Relaxed structures from a DFT study of the etch step (*N)2SiF2 + CH3F(g) → (*N)SiF3 + *N(CH3) (CH3F breaking the Si-N back bond; once the site has reacted with 1 HF) on amorphous Si3N4 with 4.3 F and 4.3 NH per nm²

They can include metastable forms, forms that only their symmetry keeps from distorting, and reference structures, such as a clean host or a free molecule. Many lattices were held, and may come from another functional. Learned potentials proposed many of the starting structures, and made any amorphous part.

A slab (1 C, 7 F, 22 H, 41 N and 31 Si atoms), relaxed in r2SCAN+rVV10 with the first 39 atoms held:
102
Lattice="10.7284 0 0 0.5929 10.8538 0 0 0 25" pbc="T T F"
H 2.188 4.547 6
H 5.754 2.33 6.18
H 10.494 4.261 6.169
H 3.997 7.335 6.398
H 6.981 8.052 6.418
H 3.483 2.948 6.589
H 6.258 10.457 6.727
H 5.228 4.859 6.786
Si 1.007 4.577 6.898
H 1.956 8.568 7.009
H 10.335 1.802 7.179
N 3.734 6.919 7.282
Si 5.192 1.868 7.478
N 3.711 2.662 7.536
N 8.811 6.255 7.483
H 2.967 10.382 7.474
N 5.474 0.144 7.553
H 8.732 0.884 7.606
H 11.187 8.916 7.608
N 0.959 6.191 7.706
Si 7.428 7.49 7.714
N 8.138 0.096 7.828
Si 4.791 5.75 7.882
Si 2.231 7.385 7.867
N 10.335 8.554 8.019
N 1.193 3.546 8.275
Si 10.277 6.88 8.401
N 3.258 10.443 8.433
Si 10.619 2.415 8.501
N 6.178 6.616 8.522
Si 6.697 0.455 8.707
N 6.376 2.136 8.839
Si 2.889 3.427 8.774
Si 9.291 9.658 8.783
Si 8.696 4.95 8.914
N 7.897 8.588 8.904
N 9.094 3.269 8.985
N 3.942 4.813 9.137
N 2.371 7.853 9.543
Si 2.259 0.789 9.64
N 0.539 1.16 9.594
Si 3.496 9.257 9.636
Si 7.464 3.054 9.803
N 9.804 5.966 9.792
N 7.268 4.752 9.859
N 3.068 2.272 10.006
N 4.999 8.637 10.022
Si 6.661 8.909 10.048
Si 6.435 6.206 10.207
N 9.671 10.437 10.305
N 7.121 10.529 10.349
Si 3.937 5.089 10.833
N 3.444 10.556 10.826
Si 10.497 0.292 10.906
Si 1.986 7.074 11.135
N 7.113 7.56 11.057
N 5.024 6.29 11.235
N 2.317 5.324 11.341
N 7.688 2.55 11.425
Si 10.062 5.786 11.455
Si 8.45 10.319 11.52
Si 3.699 2.444 11.599
N 4.689 3.79 11.607
Si 4.7 7.933 11.625
N 0.396 7.107 11.748
N 10.517 4.123 11.806
N 0.987 9.81 11.757
N 3.05 8.029 12.145
N 4.794 1.255 12.166
N 10.169 1.41 12.162
Si 9.315 2.871 12.193
Si 4.497 10.651 12.215
Si 1.439 4.171 12.378
N 8.986 8.871 12.424
Si 6.47 1.769 12.485
H 5.022 4.072 12.525
N 8.749 6.024 12.534
Si 7.953 7.51 12.512
Si 10.686 8.611 12.494
N 2.306 2.667 12.635
N 5.4 9.22 12.566
N 7.399 0.409 12.873
Si 2.204 9.413 12.931
H 10.108 0.952 13.066
H 8.732 5.448 13.367
N 3.218 10.743 13.433
H 5.452 9.055 13.569
F 6.275 2.74 13.735
F 8.922 3.166 13.713
F 1.364 4.828 13.835
F 7.071 7.527 13.848
H 7.971 10.77 13.755
Si 2.215 1.491 13.906
N 0.935 8.785 13.935
F 0.808 1.533 14.632
H 1.088 8.033 14.596
F 3.256 1.907 15.03
F 3.827 8.346 15.133
H 4.219 10.16 15.958
C 3.909 9.163 16.272
H 2.92 9.203 16.732
H 4.636 8.717 16.951

A slab (1 C, 7 F, 22 H, 41 N and 31 Si atoms), relaxed in r2SCAN+rVV10 with the first 39 atoms held:
102
Lattice="10.7284 0 0 0.5929 10.8538 0 0 0 25" pbc="T T F"
H 2.188 4.547 6
H 5.754 2.33 6.18
H 10.494 4.261 6.169
H 3.997 7.335 6.398
H 6.981 8.052 6.418
H 3.483 2.948 6.589
H 6.258 10.457 6.727
H 5.228 4.859 6.786
Si 1.007 4.577 6.898
H 1.956 8.568 7.009
H 10.335 1.802 7.179
N 3.734 6.919 7.282
Si 5.192 1.868 7.478
N 3.711 2.662 7.536
N 8.811 6.255 7.483
H 2.967 10.382 7.474
N 5.474 0.144 7.553
H 8.732 0.884 7.606
H 11.187 8.916 7.608
N 0.959 6.191 7.706
Si 7.428 7.49 7.714
N 8.138 0.096 7.828
Si 4.791 5.75 7.882
Si 2.231 7.385 7.867
N 10.335 8.554 8.019
N 1.193 3.546 8.275
Si 10.277 6.88 8.401
N 3.258 10.443 8.433
Si 10.619 2.415 8.501
N 6.178 6.616 8.522
Si 6.697 0.455 8.707
N 6.376 2.136 8.839
Si 2.889 3.427 8.774
Si 9.291 9.658 8.783
Si 8.696 4.95 8.914
N 7.897 8.588 8.904
N 9.094 3.269 8.985
N 3.942 4.813 9.137
N 2.371 7.853 9.543
N 0.527 1.14 9.587
Si 3.491 9.259 9.641
Si 2.245 0.789 9.661
Si 7.47 3.048 9.799
N 9.792 5.967 9.781
N 7.27 4.742 9.856
N 4.995 8.628 9.991
N 3.008 2.298 10.068
Si 6.661 8.911 10.056
Si 6.453 6.197 10.196
N 9.669 10.428 10.317
N 7.122 10.536 10.349
Si 3.953 5.082 10.822
Si 10.492 0.282 10.919
N 3.413 10.552 10.87
N 7.144 7.542 11.034
Si 1.976 7.065 11.086
N 5.05 6.27 11.227
N 2.315 5.341 11.259
N 7.692 2.538 11.42
Si 10.032 5.797 11.437
Si 8.443 10.312 11.532
N 4.699 3.782 11.602
Si 4.707 7.908 11.587
Si 3.66 2.466 11.671
N 11.111 7.114 11.689
N 10.495 4.131 11.764
N 0.995 9.802 11.772
N 3.061 7.956 12.113
N 4.752 1.251 12.191
N 10.157 1.401 12.173
Si 9.311 2.864 12.186
Si 4.501 10.612 12.246
Si 1.4 4.308 12.323
N 8.985 8.869 12.437
Si 6.442 1.76 12.472
H 5.064 4.091 12.499
N 8.746 6.026 12.543
Si 7.949 7.51 12.508
Si 10.68 8.594 12.486
N 5.49 9.192 12.457
N 2.342 2.912 12.783
N 7.324 0.374 12.869
Si 2.213 9.312 12.895
H 10.504 1.108 13.081
H 8.755 5.455 13.379
H 5.718 9.048 13.436
N 3.346 10.422 13.539
F 6.29 2.747 13.716
F 8.946 3.185 13.71
F 1.214 5.133 13.687
H 7.562 0.059 13.797
F 7.054 7.521 13.84
N 0.948 8.687 13.914
Si 2.365 2.507 14.442
H 1.072 7.896 14.534
F 1.129 1.607 14.841
F 3.725 1.835 14.854
C 3.822 9.996 14.88
H 3.951 8.906 14.951
H 4.781 10.46 15.118
F 2.284 3.726 15.434
H 3.106 10.302 15.645

A slab (1 C, 7 F, 22 H, 41 N and 31 Si atoms), relaxed in r2SCAN+rVV10 with the first 39 atoms held:
102
Lattice="10.7284 0 0 0.5929 10.8538 0 0 0 25" pbc="T T F"
H 2.188 4.547 6
H 5.754 2.33 6.18
H 10.494 4.261 6.169
H 3.997 7.335 6.398
H 6.981 8.052 6.418
H 3.483 2.948 6.589
H 6.258 10.457 6.727
H 5.228 4.859 6.786
Si 1.007 4.577 6.898
H 1.956 8.568 7.009
H 10.335 1.802 7.179
N 3.734 6.919 7.282
Si 5.192 1.868 7.478
N 3.711 2.662 7.536
N 8.811 6.255 7.483
H 2.967 10.382 7.474
N 5.474 0.144 7.553
H 8.732 0.884 7.606
H 11.187 8.916 7.608
N 0.959 6.191 7.706
Si 7.428 7.49 7.714
N 8.138 0.096 7.828
Si 4.791 5.75 7.882
Si 2.231 7.385 7.867
N 10.335 8.554 8.019
N 1.193 3.546 8.275
Si 10.277 6.88 8.401
N 3.258 10.443 8.433
Si 10.619 2.415 8.501
N 6.178 6.616 8.522
Si 6.697 0.455 8.707
N 6.376 2.136 8.839
Si 2.889 3.427 8.774
Si 9.291 9.658 8.783
Si 8.696 4.95 8.914
N 7.897 8.588 8.904
N 9.094 3.269 8.985
N 3.942 4.813 9.137
N 2.371 7.853 9.543
Si 2.258 0.789 9.641
N 0.539 1.159 9.594
Si 3.496 9.258 9.637
Si 7.465 3.053 9.802
N 9.804 5.966 9.792
N 7.267 4.751 9.859
N 3.068 2.271 10.004
N 5 8.636 10.021
Si 6.662 8.909 10.048
Si 6.435 6.205 10.206
N 9.669 10.437 10.306
N 7.121 10.529 10.35
Si 3.938 5.089 10.833
N 3.446 10.556 10.827
Si 10.497 0.289 10.905
Si 1.985 7.075 11.135
N 7.115 7.558 11.055
N 5.024 6.289 11.239
N 2.319 5.324 11.345
N 7.69 2.545 11.422
Si 10.064 5.783 11.455
Si 8.449 10.319 11.522
Si 3.7 2.441 11.597
N 4.69 3.789 11.602
Si 4.7 7.935 11.624
N 0.99 9.802 11.747
N 10.518 4.119 11.801
N 0.396 7.105 11.75
N 3.05 8.029 12.146
N 4.797 1.255 12.164
N 10.169 1.404 12.163
Si 9.315 2.866 12.192
Si 4.501 10.65 12.218
Si 1.438 4.16 12.371
N 8.986 8.869 12.425
Si 6.471 1.768 12.483
H 5.032 4.065 12.518
N 8.749 6.019 12.532
Si 7.955 7.507 12.509
Si 10.686 8.612 12.494
N 2.306 2.66 12.631
N 5.403 9.218 12.567
N 7.398 0.409 12.875
Si 2.204 9.421 12.93
H 10.126 0.953 13.071
H 8.737 5.447 13.368
N 3.225 10.74 13.437
H 5.442 9.057 13.572
F 6.277 2.753 13.722
F 8.923 3.166 13.711
F 1.361 4.818 13.833
F 7.067 7.513 13.842
H 7.97 10.772 13.758
Si 2.226 1.489 13.915
N 0.932 8.803 13.932
H 3.279 6.22 14.39
F 0.817 1.538 14.632
H 1.053 8.109 14.657
H 5.04 6.229 14.769
F 3.272 1.934 15.018
F 4.052 7.981 15.039
C 4.051 6.576 15.074
H 3.835 6.264 16.096

A slab (1 C, 7 F, 22 H, 41 N and 31 Si atoms), relaxed in r2SCAN+rVV10 with the first 39 atoms held:
102
Lattice="10.7284 0 0 0.5929 10.8538 0 0 0 25" pbc="T T F"
H 2.188 4.547 6
H 5.754 2.33 6.18
H 10.494 4.261 6.169
H 3.997 7.335 6.398
H 6.981 8.052 6.418
H 3.483 2.948 6.589
H 6.258 10.457 6.727
H 5.228 4.859 6.786
Si 1.007 4.577 6.898
H 1.956 8.568 7.009
H 10.335 1.802 7.179
N 3.734 6.919 7.282
Si 5.192 1.868 7.478
N 3.711 2.662 7.536
N 8.811 6.255 7.483
H 2.967 10.382 7.474
N 5.474 0.144 7.553
H 8.732 0.884 7.606
H 11.187 8.916 7.608
N 0.959 6.191 7.706
Si 7.428 7.49 7.714
N 8.138 0.096 7.828
Si 4.791 5.75 7.882
Si 2.231 7.385 7.867
N 10.335 8.554 8.019
N 1.193 3.546 8.275
Si 10.277 6.88 8.401
N 3.258 10.443 8.433
Si 10.619 2.415 8.501
N 6.178 6.616 8.522
Si 6.697 0.455 8.707
N 6.376 2.136 8.839
Si 2.889 3.427 8.774
Si 9.291 9.658 8.783
Si 8.696 4.95 8.914
N 7.897 8.588 8.904
N 9.094 3.269 8.985
N 3.942 4.813 9.137
N 2.371 7.853 9.543
Si 2.258 0.789 9.641
N 0.539 1.159 9.593
Si 3.496 9.257 9.637
Si 7.464 3.054 9.802
N 9.804 5.966 9.792
N 7.267 4.752 9.858
N 3.067 2.272 10.006
N 4.999 8.637 10.024
Si 6.661 8.909 10.048
Si 6.435 6.205 10.207
N 9.67 10.437 10.305
N 7.121 10.529 10.349
Si 3.937 5.088 10.834
N 3.443 10.556 10.826
Si 10.497 0.291 10.905
Si 1.986 7.073 11.135
N 7.113 7.559 11.057
N 5.024 6.289 11.235
N 2.317 5.323 11.34
N 7.689 2.55 11.423
Si 10.062 5.784 11.455
Si 8.45 10.318 11.52
Si 3.699 2.443 11.599
N 4.689 3.79 11.606
Si 4.7 7.932 11.626
N 0.396 7.106 11.747
N 10.518 4.122 11.804
N 0.988 9.807 11.753
N 3.05 8.027 12.146
N 4.794 1.255 12.165
N 10.169 1.409 12.161
Si 9.316 2.87 12.192
Si 4.498 10.651 12.216
Si 1.44 4.17 12.378
N 8.986 8.87 12.423
Si 6.471 1.77 12.483
H 5.019 4.071 12.526
N 8.749 6.022 12.534
Si 7.953 7.509 12.512
Si 10.685 8.611 12.491
N 2.307 2.667 12.637
N 5.397 9.218 12.568
N 7.396 0.408 12.871
Si 2.204 9.412 12.929
H 10.12 0.954 13.067
H 8.731 5.447 13.367
N 3.217 10.744 13.43
H 5.456 9.059 13.572
F 6.28 2.745 13.73
F 8.924 3.163 13.712
F 1.361 4.83 13.834
F 7.07 7.526 13.845
H 7.997 10.785 13.761
Si 2.219 1.49 13.908
N 0.933 8.785 13.933
F 0.811 1.528 14.635
H 1.085 8.031 14.592
F 3.26 1.908 15.03
F 3.688 8.391 15.182
H 4.194 10.092 16.173
C 3.516 9.245 16.283
H 2.481 9.592 16.287
H 3.742 8.674 17.184

A slab (1 C, 7 F, 22 H, 41 N and 31 Si atoms), relaxed in r2SCAN+rVV10 with the first 39 atoms held:
102
Lattice="10.7284 0 0 0.5929 10.8538 0 0 0 25" pbc="T T F"
H 2.188 4.547 6
H 5.754 2.33 6.18
H 10.494 4.261 6.169
H 3.997 7.335 6.398
H 6.981 8.052 6.418
H 3.483 2.948 6.589
H 6.258 10.457 6.727
H 5.228 4.859 6.786
Si 1.007 4.577 6.898
H 1.956 8.568 7.009
H 10.335 1.802 7.179
N 3.734 6.919 7.282
Si 5.192 1.868 7.478
N 3.711 2.662 7.536
N 8.811 6.255 7.483
H 2.967 10.382 7.474
N 5.474 0.144 7.553
H 8.732 0.884 7.606
H 11.187 8.916 7.608
N 0.959 6.191 7.706
Si 7.428 7.49 7.714
N 8.138 0.096 7.828
Si 4.791 5.75 7.882
Si 2.231 7.385 7.867
N 10.335 8.554 8.019
N 1.193 3.546 8.275
Si 10.277 6.88 8.401
N 3.258 10.443 8.433
Si 10.619 2.415 8.501
N 6.178 6.616 8.522
Si 6.697 0.455 8.707
N 6.376 2.136 8.839
Si 2.889 3.427 8.774
Si 9.291 9.658 8.783
Si 8.696 4.95 8.914
N 7.897 8.588 8.904
N 9.094 3.269 8.985
N 3.942 4.813 9.137
N 2.371 7.853 9.543
Si 2.258 0.789 9.64
N 0.538 1.159 9.593
Si 3.496 9.257 9.636
Si 7.464 3.054 9.803
N 9.804 5.966 9.792
N 7.267 4.752 9.858
N 3.068 2.272 10.006
N 5 8.637 10.022
Si 6.661 8.909 10.048
Si 6.435 6.205 10.207
N 9.67 10.437 10.305
N 7.121 10.529 10.349
Si 3.937 5.089 10.834
N 3.443 10.555 10.825
Si 10.497 0.291 10.906
Si 1.986 7.073 11.135
N 7.113 7.559 11.058
N 5.024 6.289 11.236
N 2.317 5.323 11.339
N 7.688 2.549 11.424
Si 10.063 5.784 11.455
Si 8.45 10.318 11.52
Si 3.699 2.443 11.599
N 4.689 3.79 11.606
Si 4.701 7.932 11.624
N 0.396 7.106 11.749
N 10.517 4.121 11.803
N 0.988 9.808 11.754
N 3.05 8.027 12.145
N 4.794 1.254 12.164
N 10.168 1.408 12.162
Si 9.315 2.869 12.192
Si 4.498 10.651 12.215
Si 1.439 4.169 12.377
N 8.988 8.87 12.423
Si 6.47 1.769 12.484
H 5.019 4.071 12.526
N 8.749 6.022 12.533
Si 7.954 7.509 12.511
Si 10.687 8.611 12.493
N 2.306 2.666 12.635
N 5.398 9.218 12.567
N 7.398 0.408 12.872
Si 2.206 9.413 12.927
H 10.122 0.955 13.069
H 8.731 5.445 13.366
N 3.218 10.744 13.43
H 5.45 9.054 13.57
F 6.276 2.738 13.734
F 8.922 3.165 13.712
F 1.361 4.828 13.833
F 7.072 7.526 13.846
H 7.989 10.781 13.759
Si 2.219 1.49 13.907
N 0.937 8.786 13.934
F 0.811 1.529 14.633
H 1.087 8.036 14.598
F 3.261 1.907 15.028
F 3.827 8.411 15.154
H 4.441 10.104 16.097
C 3.746 9.278 16.255
H 2.724 9.656 16.316
H 4.007 8.707 17.146

A slab (1 C, 7 F, 22 H, 41 N and 31 Si atoms), relaxed in r2SCAN+rVV10 with the first 39 atoms held:
102
Lattice="10.7284 0 0 0.5929 10.8538 0 0 0 25" pbc="T T F"
H 2.188 4.547 6
H 5.754 2.33 6.18
H 10.494 4.261 6.169
H 3.997 7.335 6.398
H 6.981 8.052 6.418
H 3.483 2.948 6.589
H 6.258 10.457 6.727
H 5.228 4.859 6.786
Si 1.007 4.577 6.898
H 1.956 8.568 7.009
H 10.335 1.802 7.179
N 3.734 6.919 7.282
Si 5.192 1.868 7.478
N 3.711 2.662 7.536
N 8.811 6.255 7.483
H 2.967 10.382 7.474
N 5.474 0.144 7.553
H 8.732 0.884 7.606
H 11.187 8.916 7.608
N 0.959 6.191 7.706
Si 7.428 7.49 7.714
N 8.138 0.096 7.828
Si 4.791 5.75 7.882
Si 2.231 7.385 7.867
N 10.335 8.554 8.019
N 1.193 3.546 8.275
Si 10.277 6.88 8.401
N 3.258 10.443 8.433
Si 10.619 2.415 8.501
N 6.178 6.616 8.522
Si 6.697 0.455 8.707
N 6.376 2.136 8.839
Si 2.889 3.427 8.774
Si 9.291 9.658 8.783
Si 8.696 4.95 8.914
N 7.897 8.588 8.904
N 9.094 3.269 8.985
N 3.942 4.813 9.137
N 2.371 7.853 9.543
N 0.528 1.136 9.586
Si 3.491 9.257 9.639
Si 2.245 0.787 9.657
Si 7.468 3.048 9.803
N 9.793 5.97 9.784
N 7.272 4.744 9.861
N 3.02 2.288 10.045
N 4.994 8.629 9.996
Si 6.659 8.913 10.052
Si 6.448 6.197 10.199
N 9.667 10.43 10.32
N 7.12 10.537 10.348
Si 3.951 5.076 10.825
Si 10.492 0.279 10.92
N 3.413 10.549 10.867
N 7.127 7.549 11.042
Si 1.976 7.059 11.088
N 5.045 6.269 11.23
N 2.313 5.339 11.267
N 7.693 2.523 11.42
Si 10.037 5.793 11.442
Si 8.44 10.317 11.536
Si 3.661 2.465 11.644
N 4.725 3.77 11.575
Si 4.713 7.907 11.591
N 11.113 7.111 11.701
N 10.492 4.13 11.771
N 0.997 9.799 11.778
N 3.063 7.959 12.114
N 4.741 1.254 12.209
N 10.137 1.391 12.178
Si 9.306 2.862 12.19
Si 4.49 10.624 12.243
Si 1.408 4.263 12.321
N 8.981 8.869 12.435
Si 6.438 1.756 12.48
H 5.081 4.073 12.478
N 8.745 6.029 12.542
Si 7.947 7.51 12.509
Si 10.673 8.594 12.489
N 5.461 9.202 12.476
N 2.339 2.856 12.7
N 7.32 0.373 12.876
Si 2.206 9.288 12.899
H 10.697 1.213 13.006
H 8.736 5.447 13.37
H 5.71 9.061 13.451
N 3.309 10.437 13.555
F 6.276 2.748 13.721
F 8.934 3.198 13.709
F 1.27 5.033 13.728
H 7.467 0.001 13.801
F 7.049 7.525 13.836
N 0.942 8.685 13.922
C 2.692 2.791 14.15
H 3.471 2.045 14.299
H 3.083 3.739 14.531
H 1.066 7.9 14.549
H 1.823 2.517 14.751
Si 3.663 10.381 15.197
F 4.539 0.068 15.425
F 3.629 8.904 15.754
F 2.103 0.364 16.107

A slab (1 C, 7 F, 22 H, 41 N and 31 Si atoms), relaxed in r2SCAN+rVV10 with the first 39 atoms held:
102
Lattice="10.7284 0 0 0.5929 10.8538 0 0 0 25" pbc="T T F"
H 2.188 4.547 6
H 5.754 2.33 6.18
H 10.494 4.261 6.169
H 3.997 7.335 6.398
H 6.981 8.052 6.418
H 3.483 2.948 6.589
H 6.258 10.457 6.727
H 5.228 4.859 6.786
Si 1.007 4.577 6.898
H 1.956 8.568 7.009
H 10.335 1.802 7.179
N 3.734 6.919 7.282
Si 5.192 1.868 7.478
N 3.711 2.662 7.536
N 8.811 6.255 7.483
H 2.967 10.382 7.474
N 5.474 0.144 7.553
H 8.732 0.884 7.606
H 11.187 8.916 7.608
N 0.959 6.191 7.706
Si 7.428 7.49 7.714
N 8.138 0.096 7.828
Si 4.791 5.75 7.882
Si 2.231 7.385 7.867
N 10.335 8.554 8.019
N 1.193 3.546 8.275
Si 10.277 6.88 8.401
N 3.258 10.443 8.433
Si 10.619 2.415 8.501
N 6.178 6.616 8.522
Si 6.697 0.455 8.707
N 6.376 2.136 8.839
Si 2.889 3.427 8.774
Si 9.291 9.658 8.783
Si 8.696 4.95 8.914
N 7.897 8.588 8.904
N 9.094 3.269 8.985
N 3.942 4.813 9.137
N 2.371 7.853 9.543
N 0.527 1.139 9.587
Si 3.491 9.259 9.644
Si 2.244 0.786 9.661
Si 7.471 3.048 9.799
N 9.794 5.968 9.781
N 7.272 4.742 9.858
N 4.994 8.629 9.996
N 3.01 2.294 10.061
Si 6.66 8.911 10.057
Si 6.451 6.197 10.197
N 9.668 10.429 10.317
N 7.124 10.535 10.35
Si 3.959 5.081 10.822
Si 10.494 0.274 10.918
N 3.411 10.552 10.872
N 7.141 7.543 11.036
Si 1.98 7.063 11.089
N 5.05 6.273 11.23
N 2.321 5.34 11.267
N 7.704 2.524 11.414
Si 10.038 5.788 11.435
Si 8.443 10.303 11.533
Si 3.688 2.464 11.646
N 4.735 3.776 11.569
Si 4.708 7.911 11.595
N 10.502 4.117 11.748
N 0.39 7.097 11.702
N 0.996 9.788 11.761
N 3.06 7.955 12.116
N 4.761 1.247 12.185
N 10.154 1.387 12.181
Si 9.315 2.855 12.184
Si 1.405 4.283 12.304
Si 4.489 10.619 12.26
N 8.99 8.858 12.43
Si 6.451 1.749 12.467
H 5.103 4.085 12.466
N 8.748 6.015 12.537
Si 7.952 7.501 12.506
Si 10.682 8.585 12.484
N 5.478 9.197 12.471
N 2.392 2.919 12.763
N 7.318 0.357 12.872
Si 2.21 9.311 12.896
H 10.635 1.164 13.047
H 8.744 5.438 13.369
H 5.713 9.053 13.448
N 3.32 10.44 13.541
F 6.3 2.745 13.704
F 8.946 3.194 13.702
F 1.21 5.022 13.727
H 7.616 0.088 13.797
F 7.061 7.514 13.837
N 0.943 8.69 13.914
Si 2.7 2.925 14.447
H 1.065 7.908 14.545
F 3.771 1.859 14.878
C 3.778 10.057 14.901
F 3.34 4.272 14.961
H 3.822 8.966 15.035
H 4.774 10.454 15.105
F 1.385 2.627 15.256
H 3.103 10.463 15.656

A slab (1 C, 7 F, 22 H, 41 N and 31 Si atoms), relaxed in r2SCAN+rVV10 with the first 39 atoms held:
102
Lattice="10.7284 0 0 0.5929 10.8538 0 0 0 25" pbc="T T F"
H 2.188 4.547 6
H 5.754 2.33 6.18
H 10.494 4.26 6.169
H 3.997 7.335 6.398
H 6.981 8.052 6.418
H 3.483 2.948 6.589
H 6.258 10.457 6.727
H 5.228 4.858 6.786
Si 1.007 4.578 6.898
H 1.956 8.568 7.009
H 10.335 1.802 7.178
N 3.734 6.919 7.282
Si 5.192 1.868 7.478
N 3.711 2.662 7.536
N 8.811 6.255 7.483
H 2.967 10.382 7.474
N 5.474 0.144 7.553
H 8.732 0.884 7.606
H 11.187 8.916 7.608
N 0.959 6.191 7.706
Si 7.428 7.49 7.714
N 8.138 0.096 7.828
Si 4.791 5.75 7.882
Si 2.231 7.385 7.867
N 10.335 8.554 8.019
N 1.193 3.546 8.276
Si 10.277 6.88 8.401
N 3.258 10.443 8.433
Si 10.619 2.415 8.501
N 6.178 6.616 8.522
Si 6.696 0.455 8.708
N 6.376 2.136 8.84
Si 2.89 3.427 8.774
Si 9.291 9.658 8.783
Si 8.696 4.95 8.914
N 7.897 8.588 8.904
N 9.094 3.269 8.985
N 3.942 4.813 9.137
N 2.371 7.853 9.543
N 0.528 1.135 9.585
Si 3.491 9.257 9.639
Si 2.245 0.786 9.656
Si 7.468 3.048 9.802
N 9.793 5.969 9.784
N 7.272 4.744 9.859
N 3.019 2.287 10.045
N 4.994 8.627 9.995
Si 6.659 8.913 10.053
Si 6.449 6.197 10.198
N 9.664 10.429 10.32
N 7.119 10.536 10.35
Si 3.952 5.076 10.825
Si 10.487 0.279 10.917
N 3.415 10.548 10.867
N 7.129 7.549 11.042
Si 1.978 7.059 11.088
N 5.047 6.268 11.23
N 2.315 5.339 11.267
N 7.693 2.526 11.421
Si 10.039 5.792 11.441
Si 8.438 10.31 11.538
Si 3.661 2.464 11.642
N 4.725 3.77 11.576
Si 4.713 7.907 11.592
N 11.115 7.11 11.7
N 10.495 4.13 11.771
N 0.998 9.799 11.772
N 3.063 7.96 12.114
N 4.742 1.254 12.205
N 10.129 1.39 12.18
Si 9.303 2.865 12.187
Si 4.492 10.624 12.243
Si 1.409 4.265 12.321
N 8.985 8.865 12.433
Si 6.438 1.752 12.476
H 5.082 4.073 12.478
N 8.746 6.027 12.54
Si 7.949 7.508 12.509
Si 10.676 8.594 12.486
N 5.46 9.202 12.475
N 2.338 2.854 12.701
N 7.301 0.357 12.873
Si 2.207 9.29 12.896
H 10.783 1.279 12.951
H 8.74 5.446 13.37
H 5.725 9.068 13.446
N 3.307 10.44 13.553
F 6.282 2.738 13.723
F 8.931 3.204 13.706
F 1.273 5.034 13.729
H 7.583 0.082 13.802
F 7.051 7.524 13.836
N 0.944 8.687 13.92
C 2.707 2.803 14.149
H 3.486 2.056 14.297
H 3.104 3.753 14.516
H 1.07 7.9 14.545
H 1.843 2.538 14.76
Si 3.639 10.394 15.201
F 4.511 0.08 15.447
F 3.59 8.921 15.767
F 2.066 0.384 16.091
